Relaxed surfaces of Ti2VO5 (C2/c)

Miller indices refer to the conventional cell with roughly a = 10.1 Å, b = 5.1 Å, c = 7.1 Å, beta = 110.6°. A slab's termination, or an adsorbate's site, needn't be the most stable one. Unless it was free, the lattice is the bulk crystal's, which may come from another functional.

A (10-1) slab (60 O, 24 Ti and 12 V atoms), relaxed in r2SCAN+U:
96
Lattice="10.2377 0 0 -5.1156 10.0629 0 0 0 24.6706" pbc="T T F"
O 6.112 1.528 6.209
O 1.524 6.513 6.224
O 4.55 7.603 6.817
O 3.084 2.545 6.882
O 8.451 2.802 6.863
O -0.718 7.883 6.934
Ti 7.451 1.081 7.164
Ti 0.212 6.082 7.222
O 5.964 4.313 7.34
O -3.388 9.322 7.394
O 1.801 9.273 7.506
O 9.438 0.44 7.616
Ti 2.658 0.857 7.636
O 0.782 4.223 7.574
O -1.765 5.552 7.642
Ti 5.047 5.914 7.558
V 5.051 2.399 7.742
V 2.641 7.371 7.731
V -0.094 2.371 7.861
V -2.455 7.478 7.851
O 3.363 5.426 8.031
O 4.346 0.469 8.125
Ti 7.732 3.965 8.108
Ti 5.051 8.942 8.134
Ti 0.156 8.874 8.223
Ti 2.454 3.777 8.264
O 6.849 1.963 8.714
O 5.985 6.87 8.795
O 0.858 6.983 8.764
O 1.689 1.844 8.858
O 3.983 3.003 9.439
O -1.126 3.08 9.425
O 3.701 8.076 9.374
O -1.438 8.04 9.487
O 6.881 4.225 10.031
O -4.354 9.244 10.046
O 1.823 4.154 10.17
O 0.768 9.196 10.16
Ti 7.737 2.205 10.522
Ti -0.096 7.243 10.626
Ti 5.049 7.258 10.589
Ti 2.666 2.234 10.692
O 8.542 0.591 10.8
O -0.874 5.595 10.792
O 3.425 0.563 10.855
O 4.261 5.621 10.867
V 0 3.724 11.084
V 5.12 3.724 11.084
V -2.557 8.755 11.084
V 2.562 8.756 11.084
O 5.978 1.826 11.298
O -3.425 6.886 11.309
O 0.874 1.853 11.371
O 1.697 6.858 11.364
Ti 0.095 0.206 11.54
Ti 7.573 5.216 11.475
Ti 5.187 0.19 11.576
Ti 2.502 5.244 11.645
O 8.415 3.296 11.998
O 4.354 8.314 12.005
O 3.358 3.224 12.136
O -0.761 8.269 12.121
O 1.127 4.37 12.741
O 6.257 4.444 12.727
O -3.679 9.47 12.679
O 1.42 9.434 12.792
O -1.688 5.606 13.308
O 9.379 0.465 13.402
O 4.253 0.579 13.37
O 3.392 5.486 13.452
Ti 7.784 3.67 13.904
Ti 4.967 8.636 13.942
O 5.891 6.979 14.041
Ti 0.073 8.568 14.033
O 6.876 2.022 14.134
Ti 2.508 3.483 14.058
V 0.094 5.076 14.306
V -2.66 10.031 14.315
V 7.596 0.076 14.436
V 5.189 5.048 14.425
O 1.766 1.896 14.519
Ti -2.657 6.59 14.532
Ti 5.191 1.532 14.608
O -0.78 3.224 14.591
O 0.8 7.007 14.551
O 3.32 8.237 14.658
O 4.276 3.134 14.825
O -1.729 8.188 14.773
Ti -0.212 1.365 14.944
Ti 2.786 6.365 15.003
O -4.398 9.628 15.232
O 1.785 4.645 15.304
O 7.155 4.902 15.286
O 0.573 9.908 15.35
O 8.713 0.932 15.941
O 4.126 5.92 15.957

A (10-1) slab with O added as an adsorbate (61 O, 24 Ti and 12 V atoms, net moment 1 μB), relaxed in RPBE with the first 62 atoms held:
97
Lattice="10.1799 0 0 -5.0874 10.1899 0 0 0 24.874" pbc="T T F"
O 4.096 2.759 6.236
O 3.508 7.885 6.246
O 6.997 3.845 6.832
O 0.598 8.885 6.869
O -4.288 9.151 6.887
O 1.794 4.087 6.958
Ti 2.762 2.268 7.23
Ti 4.878 7.405 7.208
O 8.414 0.435 7.386
O -0.768 5.465 7.402
O 3.265 0.361 7.511
O 4.39 5.492 7.495
Ti 7.535 2.108 7.561
Ti 0.122 7.155 7.604
O 0.707 1.788 7.715
O -3.25 6.82 7.68
V 5.153 3.58 7.77
V 2.483 8.706 7.773
V 0.141 3.696 7.943
V -2.657 8.762 7.935
O 5.844 1.626 8.064
Ti 0.02 0.124 8.167
Ti 7.579 5.158 8.16
O 1.821 6.769 8.153
Ti 2.736 5.071 8.281
Ti -0.114 10.079 8.281
O 3.414 3.145 8.8
O 8.512 3.084 8.804
O -0.888 8.151 8.84
O 4.254 8.277 8.761
O 6.171 4.282 9.438
O 1.475 9.317 9.486
O -3.608 9.403 9.509
O 1.062 4.228 9.565
O -1.757 5.437 10.141
O 4.315 0.282 10.238
O 9.369 0.351 10.156
O 3.336 5.387 10.255
Ti 2.481 3.422 10.74
Ti 7.587 3.443 10.652
Ti 0.093 8.533 10.733
Ti 5.116 8.53 10.652
O 1.734 1.726 10.928
O 5.891 6.847 10.911
O 6.836 1.745 10.955
O 0.814 6.811 10.959
V 0.001 4.939 11.187
V 5.091 4.939 11.187
V -2.543 10.034 11.187
V 2.547 10.034 11.187
O -0.812 3.067 11.415
O 3.346 8.133 11.419
O -1.732 8.152 11.446
O 4.29 3.03 11.463
Ti -0.092 1.344 11.641
Ti -2.48 6.456 11.634
Ti 5.065 1.348 11.722
Ti 2.594 6.435 11.722
O 6.845 4.49 12.119
O -4.314 9.595 12.136
O 1.758 4.441 12.233
O 0.812 9.527 12.218
O 8.666 0.578 12.839
O -1.056 5.617 12.814
O 3.627 0.501 12.905
O 4.024 5.62 12.911
O 5.977 1.644 13.583
O 0.872 1.666 13.554
O 6.809 6.74 13.552
O 1.688 6.827 13.553
Ti 7.644 4.66 14.115
Ti -4.903 9.925 14.079
Ti 2.602 4.734 14.182
O 4.366 8.194 14.221
Ti -0.035 9.764 14.199
O 8.479 3.076 14.438
V -0.103 6.195 14.4
O 3.387 3.126 14.526
V 2.586 1.198 14.595
V 7.716 1.173 14.628
V 5.079 6.268 14.578
O -0.702 8.094 14.66
O 5.886 4.402 14.819
Ti 2.692 7.78 14.792
O -3.247 9.471 14.84
O 0.803 4.469 14.873
O 1.77 9.433 14.949
Ti 5.3 2.513 15.092
Ti 0.23 2.569 15.104
Ti -2.734 7.558 15.11
O 9.406 0.709 15.39
O -1.752 5.794 15.416
O 4.321 0.76 15.461
O 3.212 6.043 15.511
O 6.685 1.958 16.045
O 1.52 1.974 16.113
O 6.07 7.068 16.087

A (10-1) slab with CO added as an adsorbate (1 C, 61 O, 24 Ti and 12 V atoms, net moment 0.6 μB), relaxed in RPBE with the first 62 atoms held:
98
Lattice="10.1799 0 0 -5.0874 10.1899 0 0 0 24.874" pbc="T T F"
O 4.096 2.759 6.236
O 3.508 7.885 6.246
O 6.997 3.845 6.832
O 0.598 8.885 6.869
O -4.288 9.151 6.887
O 1.794 4.087 6.958
Ti 2.762 2.268 7.23
Ti 4.878 7.405 7.208
O 8.414 0.435 7.386
O -0.768 5.465 7.402
O 3.265 0.361 7.511
O 4.39 5.492 7.495
Ti 7.535 2.108 7.561
Ti 0.122 7.155 7.604
O 0.707 1.788 7.715
O -3.25 6.82 7.68
V 5.153 3.58 7.77
V 2.483 8.706 7.773
V 0.141 3.696 7.943
V -2.657 8.762 7.935
O 5.844 1.626 8.064
Ti 0.02 0.124 8.167
Ti 7.579 5.158 8.16
O 1.821 6.769 8.153
Ti 2.736 5.071 8.281
Ti -0.114 10.079 8.281
O 3.414 3.145 8.8
O 8.512 3.084 8.804
O -0.888 8.151 8.84
O 4.254 8.277 8.761
O 6.171 4.282 9.438
O 1.475 9.317 9.486
O -3.608 9.403 9.509
O 1.062 4.228 9.565
O -1.757 5.437 10.141
O 4.315 0.282 10.238
O 9.369 0.351 10.156
O 3.336 5.387 10.255
Ti 2.481 3.422 10.74
Ti 7.587 3.443 10.652
Ti 0.093 8.533 10.733
Ti 5.116 8.53 10.652
O 1.734 1.726 10.928
O 5.891 6.847 10.911
O 6.836 1.745 10.955
O 0.814 6.811 10.959
V 0.001 4.939 11.187
V 5.091 4.939 11.187
V -2.543 10.034 11.187
V 2.547 10.034 11.187
O -0.812 3.067 11.415
O 3.346 8.133 11.419
O -1.732 8.152 11.446
O 4.29 3.03 11.463
Ti -0.092 1.344 11.641
Ti -2.48 6.456 11.634
Ti 5.065 1.348 11.722
Ti 2.594 6.435 11.722
O 6.845 4.49 12.119
O -4.314 9.595 12.136
O 1.758 4.441 12.233
O 0.812 9.527 12.218
O 8.67 0.596 12.836
O -1.056 5.617 12.812
O 3.63 0.48 12.866
O 4.024 5.622 12.914
O 5.96 1.661 13.549
O 1.687 6.82 13.547
O 0.894 1.69 13.593
O 6.812 6.719 13.551
Ti 7.632 4.664 14.096
Ti -4.85 10.004 14.127
Ti 2.583 4.733 14.192
O 4.375 8.211 14.243
Ti -0.089 9.748 14.159
O 8.503 3.057 14.348
V -0.095 6.179 14.397
V 7.688 1.153 14.574
O 3.364 3.141 14.592
V 5.078 6.274 14.58
O -0.704 8.071 14.65
V 2.461 1.216 14.768
O 5.881 4.402 14.797
Ti 2.7 7.805 14.772
O -3.188 9.425 14.841
O 0.801 4.433 14.889
O 1.745 9.445 14.901
Ti 5.288 2.507 15.066
Ti -2.732 7.542 15.11
Ti 0.099 2.569 15.164
O 4.311 0.75 15.411
O 9.356 0.726 15.425
O -1.751 5.767 15.411
O 3.205 6.06 15.501
O 6.676 1.975 16.016
O 6.059 7.04 16.084
C 1.683 1.777 16.341
O 0.877 2.383 17.071

A (10-1) slab (60 O, 24 Ti and 12 V atoms, net moment 0.5 μB), relaxed in RPBE with the first 62 atoms held:
96
Lattice="10.1799 0 0 -5.0874 10.1899 0 0 0 24.874" pbc="T T F"
O 4.096 2.759 6.236
O 3.508 7.885 6.246
O 6.997 3.845 6.832
O 0.598 8.885 6.869
O -4.288 9.151 6.887
O 1.794 4.087 6.958
Ti 2.762 2.268 7.23
Ti 4.878 7.405 7.208
O 8.414 0.435 7.386
O -0.768 5.465 7.402
O 3.265 0.361 7.511
O 4.39 5.492 7.495
Ti 7.535 2.108 7.561
Ti 0.122 7.155 7.604
O 0.707 1.788 7.715
O -3.25 6.82 7.68
V 5.153 3.58 7.77
V 2.483 8.706 7.773
V 0.141 3.696 7.943
V -2.657 8.762 7.935
O 5.844 1.626 8.064
Ti 0.02 0.124 8.167
Ti 7.579 5.158 8.16
O 1.821 6.769 8.153
Ti 2.736 5.071 8.281
Ti -0.114 10.079 8.281
O 3.414 3.145 8.8
O 8.512 3.084 8.804
O -0.888 8.151 8.84
O 4.254 8.277 8.761
O 6.171 4.282 9.438
O 1.475 9.317 9.486
O -3.608 9.403 9.509
O 1.062 4.228 9.565
O -1.757 5.437 10.141
O 4.315 0.282 10.238
O 9.369 0.351 10.156
O 3.336 5.387 10.255
Ti 2.481 3.422 10.74
Ti 7.587 3.443 10.652
Ti 0.093 8.533 10.733
Ti 5.116 8.53 10.652
O 1.734 1.726 10.928
O 5.891 6.847 10.911
O 6.836 1.745 10.955
O 0.814 6.811 10.959
V 0.001 4.939 11.187
V 5.091 4.939 11.187
V -2.543 10.034 11.187
V 2.547 10.034 11.187
O -0.812 3.067 11.415
O 3.346 8.133 11.419
O -1.732 8.152 11.446
O 4.29 3.03 11.463
Ti -0.092 1.344 11.641
Ti -2.48 6.456 11.634
Ti 5.065 1.348 11.722
Ti 2.594 6.435 11.722
O 6.845 4.49 12.119
O -4.314 9.595 12.136
O 1.758 4.441 12.233
O 0.812 9.527 12.218
O -1.062 5.649 12.81
O 3.611 0.474 12.865
O 8.707 0.559 12.888
O 4.01 5.596 12.935
O 0.89 1.727 13.535
O 5.928 1.6 13.614
O 6.768 6.732 13.575
O 1.671 6.796 13.57
Ti 7.447 4.809 14.095
Ti -4.973 9.989 14.092
O 8.361 3.11 14.221
Ti 2.605 4.72 14.215
Ti -0.018 9.754 14.208
O 4.339 8.251 14.31
V 2.658 1.113 14.44
V -0.139 6.182 14.428
V 7.701 1.17 14.601
V 5.03 6.296 14.604
O 3.251 3.057 14.696
O -0.704 8.089 14.66
Ti -0.122 2.723 14.77
Ti 2.649 7.772 14.814
O 5.791 4.385 14.879
O -3.264 9.516 14.863
O 0.77 4.414 14.97
O 1.769 9.442 14.99
Ti -2.76 7.609 15.145
Ti 5.303 2.473 15.165
O -1.792 5.789 15.417
O 4.29 0.724 15.487
O 9.585 0.993 15.506
O 3.185 6.033 15.542
O 6.672 1.992 16.128
O 6.086 7.117 16.14

A (10-1) slab with H added as an adsorbate (1 H, 60 O, 24 Ti and 12 V atoms, net moment 1 μB), relaxed in r2SCAN+U with the first 30 atoms held:
97
Lattice="10.2377 0 0 -5.1156 10.0629 0 0 0 24.6706" pbc="T T F"
O 6.112 1.528 6.209
O 1.524 6.513 6.224
O 4.55 7.603 6.817
O 3.084 2.545 6.882
O 8.451 2.802 6.863
O -0.718 7.883 6.934
Ti 7.451 1.081 7.164
Ti 0.212 6.082 7.222
O 5.964 4.313 7.34
O -3.388 9.322 7.394
O 1.801 9.273 7.506
O 9.438 0.44 7.616
Ti 2.658 0.857 7.636
O 0.782 4.223 7.574
O -1.765 5.552 7.642
Ti 5.047 5.914 7.558
V 5.051 2.399 7.742
V 2.641 7.371 7.731
V -0.094 2.371 7.861
V -2.455 7.478 7.851
O 3.363 5.426 8.031
O 4.346 0.469 8.125
Ti 7.732 3.965 8.108
Ti 5.051 8.942 8.134
Ti 0.156 8.874 8.223
Ti 2.454 3.777 8.264
O 6.849 1.963 8.714
O 5.985 6.87 8.795
O 0.858 6.983 8.764
O 1.689 1.844 8.858
O 3.985 3.004 9.436
O -1.126 3.079 9.424
O 3.701 8.076 9.375
O -1.431 8.04 9.488
O 6.88 4.228 10.023
O -4.356 9.243 10.046
O 1.832 4.145 10.181
O 0.775 9.196 10.158
Ti 7.739 2.201 10.516
Ti -0.083 7.234 10.625
Ti 5.047 7.258 10.589
Ti 2.662 2.248 10.695
O 3.428 0.565 10.847
O 8.54 0.588 10.8
O -0.874 5.595 10.788
O 4.266 5.624 10.87
V 0.001 3.721 11.08
V 5.12 3.727 11.075
V -2.557 8.759 11.077
V 2.563 8.752 11.087
O 5.976 1.831 11.293
O -3.424 6.89 11.318
O 0.871 1.849 11.371
O 1.696 6.853 11.38
Ti 0.097 0.205 11.541
Ti 7.569 5.217 11.465
Ti 5.181 0.198 11.553
Ti 2.521 5.243 11.692
O 8.412 3.298 11.994
O 4.353 8.312 12.013
O 3.369 3.21 12.134
O -0.762 8.276 12.114
O 1.109 4.354 12.745
O 6.25 4.447 12.716
O -3.677 9.468 12.678
O 1.424 9.45 12.795
O -1.688 5.602 13.298
O 9.377 0.476 13.405
O 4.252 0.559 13.366
O 3.354 5.44 13.464
Ti 7.792 3.668 13.888
Ti 4.964 8.641 13.943
Ti 0.054 8.614 14
O 6.868 2.034 14.121
Ti 2.492 3.51 14.083
O 5.853 6.969 14.07
V 0.082 5.065 14.311
V -2.662 10.029 14.316
V 7.589 0.1 14.449
V 5.166 5.039 14.409
O 1.765 1.889 14.516
Ti -2.672 6.588 14.505
O 0.799 7.017 14.503
Ti 5.181 1.545 14.592
O -0.79 3.224 14.589
O 3.346 8.296 14.698
O -1.736 8.171 14.773
Ti -0.2 1.36 14.943
O 4.272 3.134 14.877
Ti 2.64 6.458 15.01
O -4.39 9.64 15.239
O 1.747 4.599 15.344
O 7.148 4.903 15.271
O 0.56 9.935 15.352
O 8.71 0.953 15.942
O 4.161 5.85 16.092
H 4.001 5.171 16.755

A (10-1) slab with H added as an adsorbate (1 H, 60 O, 24 Ti and 12 V atoms, net moment 1 μB), relaxed in r2SCAN+U with the first 30 atoms held:
97
Lattice="10.2377 0 0 -5.1156 10.0629 0 0 0 24.6706" pbc="T T F"
O 6.112 1.528 6.209
O 1.524 6.513 6.224
O 4.55 7.603 6.817
O 3.084 2.545 6.882
O 8.451 2.802 6.863
O -0.718 7.883 6.934
Ti 7.451 1.081 7.164
Ti 0.212 6.082 7.222
O 5.964 4.313 7.34
O -3.388 9.322 7.394
O 1.801 9.273 7.506
O 9.438 0.44 7.616
Ti 2.658 0.857 7.636
O 0.782 4.223 7.574
O -1.765 5.552 7.642
Ti 5.047 5.914 7.558
V 5.051 2.399 7.742
V 2.641 7.371 7.731
V -0.094 2.371 7.861
V -2.455 7.478 7.851
O 3.363 5.426 8.031
O 4.346 0.469 8.125
Ti 7.732 3.965 8.108
Ti 5.051 8.942 8.134
Ti 0.156 8.874 8.223
Ti 2.454 3.777 8.264
O 6.849 1.963 8.714
O 5.985 6.87 8.795
O 0.858 6.983 8.764
O 1.689 1.844 8.858
O 3.987 3.001 9.439
O -1.121 3.077 9.423
O 3.703 8.073 9.369
O -1.446 8.038 9.493
O 6.897 4.229 10.049
O -4.361 9.237 10.064
O 1.824 4.148 10.168
O 0.764 9.197 10.152
Ti 7.737 2.216 10.527
Ti -0.096 7.241 10.623
Ti 5.058 7.229 10.567
Ti 2.68 2.23 10.687
O 8.548 0.589 10.807
O -0.872 5.596 10.801
O 3.419 0.555 10.865
O 4.255 5.611 10.863
V -0.001 3.722 11.079
V 5.125 3.722 11.082
V -2.562 8.747 11.105
V 2.549 8.756 11.071
O 5.976 1.824 11.292
O -3.443 6.88 11.326
O 0.88 1.851 11.378
O 1.695 6.853 11.365
Ti 0.09 0.224 11.543
Ti -2.648 5.221 11.522
Ti 5.195 0.188 11.58
Ti 2.491 5.235 11.649
O 8.416 3.278 11.988
O 4.319 8.275 12.001
O 3.361 3.222 12.137
O -0.749 8.264 12.116
O 1.124 4.346 12.741
O 6.235 4.427 12.732
O -3.718 9.441 12.714
O 1.428 9.438 12.789
O -1.682 5.532 13.336
O 9.409 0.455 13.409
O 4.262 0.597 13.36
O 3.367 5.484 13.46
Ti 4.917 8.516 13.829
Ti 7.747 3.696 13.912
Ti 0.075 8.552 14.035
O 6.896 1.998 14.121
Ti 2.507 3.469 14.059
O 5.818 6.981 14.155
V 0.099 5.061 14.303
V -2.626 10.041 14.298
V 7.622 0.069 14.441
V 5.15 5.04 14.445
O 1.733 1.882 14.538
Ti 5.22 1.532 14.6
O -0.791 3.24 14.618
Ti -2.63 6.59 14.627
O 0.798 6.993 14.58
O 3.318 8.225 14.672
O -1.69 8.262 14.719
O 4.265 3.107 14.837
Ti -0.238 1.457 14.895
Ti 2.762 6.34 15.026
O 1.786 4.614 15.315
O 7.076 4.799 15.268
O -4.363 9.585 15.333
O 0.584 9.906 15.342
O 8.785 0.899 15.965
O 4.083 5.899 16.01
H -4.551 9.287 16.228

A (10-1) slab with H added as an adsorbate (1 H, 60 O, 24 Ti and 12 V atoms, net moment 1 μB), relaxed in r2SCAN+U with the first 30 atoms held:
97
Lattice="10.2377 0 0 -5.1156 10.0629 0 0 0 24.6706" pbc="T T F"
O 6.112 1.528 6.209
O 1.524 6.513 6.224
O 4.55 7.603 6.817
O 3.084 2.545 6.882
O 8.451 2.802 6.863
O -0.718 7.883 6.934
Ti 7.451 1.081 7.164
Ti 0.212 6.082 7.222
O 5.964 4.313 7.34
O -3.388 9.322 7.394
O 1.801 9.273 7.506
O 9.438 0.44 7.616
Ti 2.658 0.857 7.636
O 0.782 4.223 7.574
O -1.765 5.552 7.642
Ti 5.047 5.914 7.558
V 5.051 2.399 7.742
V 2.641 7.371 7.731
V -0.094 2.371 7.861
V -2.455 7.478 7.851
O 3.363 5.426 8.031
O 4.346 0.469 8.125
Ti 7.732 3.965 8.108
Ti 5.051 8.942 8.134
Ti 0.156 8.874 8.223
Ti 2.454 3.777 8.264
O 6.849 1.963 8.714
O 5.985 6.87 8.795
O 0.858 6.983 8.764
O 1.689 1.844 8.858
O 3.983 2.999 9.44
O -1.123 3.08 9.425
O 3.701 8.078 9.366
O -1.447 8.035 9.498
O 6.885 4.227 10.036
O -4.35 9.243 10.059
O 1.824 4.152 10.172
O 0.753 9.192 10.155
Ti 7.74 2.207 10.522
Ti -0.096 7.247 10.625
Ti 5.055 7.239 10.578
Ti 2.667 2.229 10.693
O 8.542 0.591 10.801
O -0.871 5.594 10.792
O 3.424 0.559 10.866
O 4.257 5.605 10.861
V 0.001 3.719 11.085
V 5.119 3.716 11.082
V -2.56 8.755 11.109
V 2.542 8.767 11.071
O 5.981 1.824 11.301
O -3.43 6.881 11.315
O 0.875 1.846 11.376
O 1.7 6.855 11.365
Ti -2.652 5.22 11.478
Ti 0.091 0.203 11.555
Ti 5.194 0.19 11.581
Ti 2.506 5.242 11.643
O 8.416 3.293 11.996
O 4.322 8.28 11.952
O 3.36 3.217 12.14
O -0.751 8.264 12.133
O 1.134 4.356 12.744
O 6.249 4.426 12.735
O -3.699 9.465 12.73
O 1.429 9.441 12.803
O -1.692 5.59 13.308
O 9.391 0.496 13.417
O 4.259 0.587 13.367
O 3.4 5.482 13.458
Ti 7.751 3.695 13.893
Ti 4.912 8.595 13.858
Ti 0.087 8.566 14.038
O 6.898 2.019 14.149
Ti 2.505 3.478 14.06
O 5.945 6.951 14.085
V 0.099 5.078 14.295
V -2.608 10.031 14.337
V 5.2 5.036 14.442
V 7.61 0.077 14.46
O 1.744 1.885 14.532
Ti 5.208 1.543 14.597
O -0.788 3.251 14.608
Ti -2.637 6.586 14.568
O 0.794 6.999 14.559
O 3.272 8.228 14.681
O 4.27 3.123 14.84
O -1.703 8.204 14.792
Ti -0.234 1.458 14.914
Ti 2.789 6.367 15.001
O 1.788 4.637 15.306
O 7.158 4.887 15.31
O -4.317 9.624 15.408
O 0.567 9.925 15.359
O 8.769 0.921 15.972
O 4.13 5.925 15.965
H -4.456 9.255 16.284

A (10-1) slab with H added as an adsorbate (1 H, 60 O, 24 Ti and 12 V atoms, net moment 1 μB), relaxed in r2SCAN+U with the first 30 atoms held:
97
Lattice="10.2377 0 0 -5.1156 10.0629 0 0 0 24.6706" pbc="T T F"
O 6.112 1.528 6.209
O 1.524 6.513 6.224
O 4.55 7.603 6.817
O 3.084 2.545 6.882
O 8.451 2.802 6.863
O -0.718 7.883 6.934
Ti 7.451 1.081 7.164
Ti 0.212 6.082 7.222
O 5.964 4.313 7.34
O -3.388 9.322 7.394
O 1.801 9.273 7.506
O 9.438 0.44 7.616
Ti 2.658 0.857 7.636
O 0.782 4.223 7.574
O -1.765 5.552 7.642
Ti 5.047 5.914 7.558
V 5.051 2.399 7.742
V 2.641 7.371 7.731
V -0.094 2.371 7.861
V -2.455 7.478 7.851
O 3.363 5.426 8.031
O 4.346 0.469 8.125
Ti 7.732 3.965 8.108
Ti 5.051 8.942 8.134
Ti 0.156 8.874 8.223
Ti 2.454 3.777 8.264
O 6.849 1.963 8.714
O 5.985 6.87 8.795
O 0.858 6.983 8.764
O 1.689 1.844 8.858
O 3.99 3 9.439
O -1.129 3.074 9.425
O 3.704 8.075 9.368
O -1.448 8.041 9.49
O 6.881 4.223 10.033
O -4.351 9.239 10.055
O 1.823 4.152 10.159
O 0.744 9.2 10.177
Ti 7.728 2.196 10.528
Ti 5.058 7.227 10.561
Ti -0.095 7.26 10.63
Ti 2.683 2.225 10.682
O 8.557 0.589 10.81
O -0.874 5.595 10.769
O 3.421 0.56 10.881
O 4.265 5.611 10.86
V -0.001 3.729 11.073
V 5.123 3.718 11.091
V -2.558 8.75 11.101
V 2.545 8.758 11.068
O 5.987 1.822 11.322
O -3.434 6.877 11.314
O 0.881 1.864 11.375
O 1.698 6.856 11.358
Ti 0.117 0.227 11.533
Ti -2.638 5.211 11.466
Ti 2.487 5.238 11.643
Ti 5.184 0.19 11.653
O 8.409 3.288 11.994
O 4.323 8.291 11.994
O 3.353 3.22 12.126
O -0.761 8.241 12.123
O 1.127 4.367 12.73
O 6.261 4.443 12.734
O -3.698 9.451 12.712
O 1.457 9.425 12.799
O -1.675 5.62 13.281
O 4.243 0.454 13.422
O 9.436 0.46 13.409
O 3.382 5.502 13.443
Ti 4.885 8.57 13.81
Ti 7.718 3.644 13.904
O 5.882 7.001 14.038
Ti 2.521 3.451 14.051
Ti 0.102 8.577 14.066
O 6.957 2.043 14.289
V 0.106 5.102 14.29
V 5.181 5.078 14.423
V -2.622 9.953 14.352
V 7.665 0.084 14.462
O 1.768 1.845 14.543
Ti -2.645 6.577 14.496
O -0.776 3.271 14.575
O 0.833 6.995 14.568
Ti 5.167 1.525 14.693
O 3.334 8.223 14.678
O 4.251 3.2 14.752
O -1.697 8.146 14.828
Ti -0.207 1.5 14.886
Ti 2.764 6.326 15.011
O 1.783 4.611 15.297
O 7.149 4.926 15.28
O -4.385 9.544 15.335
O 0.666 9.817 15.341
O 8.868 0.914 15.988
O 4.12 5.929 15.975
H -4.642 9.266 16.22

A (10-1) slab with H added as an adsorbate (1 H, 60 O, 24 Ti and 12 V atoms, net moment 1 μB), relaxed in r2SCAN+U with the first 30 atoms held:
97
Lattice="10.2377 0 0 -5.1156 10.0629 0 0 0 24.6706" pbc="T T F"
O 6.112 1.528 6.209
O 1.524 6.513 6.224
O 4.55 7.603 6.817
O 3.084 2.545 6.882
O 8.451 2.802 6.863
O -0.718 7.883 6.934
Ti 7.451 1.081 7.164
Ti 0.212 6.082 7.222
O 5.964 4.313 7.34
O -3.388 9.322 7.394
O 1.801 9.273 7.506
O 9.438 0.44 7.616
Ti 2.658 0.857 7.636
O 0.782 4.223 7.574
O -1.765 5.552 7.642
Ti 5.047 5.914 7.558
V 5.051 2.399 7.742
V 2.641 7.371 7.731
V -0.094 2.371 7.861
V -2.455 7.478 7.851
O 3.363 5.426 8.031
O 4.346 0.469 8.125
Ti 7.732 3.965 8.108
Ti 5.051 8.942 8.134
Ti 0.156 8.874 8.223
Ti 2.454 3.777 8.264
O 6.849 1.963 8.714
O 5.985 6.87 8.795
O 0.858 6.983 8.764
O 1.689 1.844 8.858
O 3.985 2.997 9.437
O -1.123 3.079 9.43
O 3.703 8.075 9.371
O -1.448 8.037 9.486
O 6.886 4.219 10.041
O -4.348 9.243 10.04
O 1.825 4.152 10.17
O 0.744 9.196 10.178
Ti 7.725 2.208 10.525
Ti -0.109 7.256 10.626
Ti 5.052 7.255 10.59
Ti 2.668 2.19 10.653
O 8.549 0.593 10.785
O -0.871 5.591 10.796
O 3.422 0.547 10.866
O 4.255 5.617 10.876
V 0.003 3.725 11.093
V 5.13 3.718 11.089
V -2.557 8.745 11.085
V 2.556 8.762 11.069
O 5.985 1.82 11.32
O -3.428 6.876 11.315
O 0.886 1.852 11.371
O 1.698 6.869 11.362
Ti 0.084 0.212 11.52
Ti 7.586 5.209 11.491
Ti 2.486 5.264 11.618
Ti 5.193 0.185 11.656
O 8.412 3.278 12.005
O 4.355 8.327 11.99
O 3.377 3.176 12.125
O -0.77 8.241 12.125
O 6.259 4.448 12.742
O -3.68 9.454 12.681
O 1.155 4.362 12.757
O 1.448 9.406 12.791
O -1.674 5.614 13.303
O 4.256 0.455 13.42
O 9.409 0.494 13.383
O 3.355 5.474 13.45
Ti 2.601 3.388 13.908
Ti 7.762 3.624 13.922
Ti 5.026 8.675 13.914
O 5.871 6.989 14.049
Ti 0.077 8.557 14.06
O 6.937 2.048 14.269
V 0.078 5.069 14.302
V -2.64 9.975 14.324
V 7.64 0.097 14.425
V 5.165 5.074 14.437
O 1.805 1.889 14.504
Ti -2.668 6.576 14.512
O -0.767 3.237 14.611
O 0.839 6.968 14.58
O 3.352 8.265 14.627
Ti 5.18 1.503 14.727
O 4.251 3.197 14.764
O -1.71 8.146 14.822
Ti -0.199 1.382 14.94
Ti 2.807 6.482 14.934
O -4.386 9.638 15.241
O 7.149 4.921 15.293
O 0.662 9.788 15.336
O 1.781 4.591 15.382
O 8.77 0.92 15.969
O 4.037 5.923 15.983
H 1.92 4.268 16.277
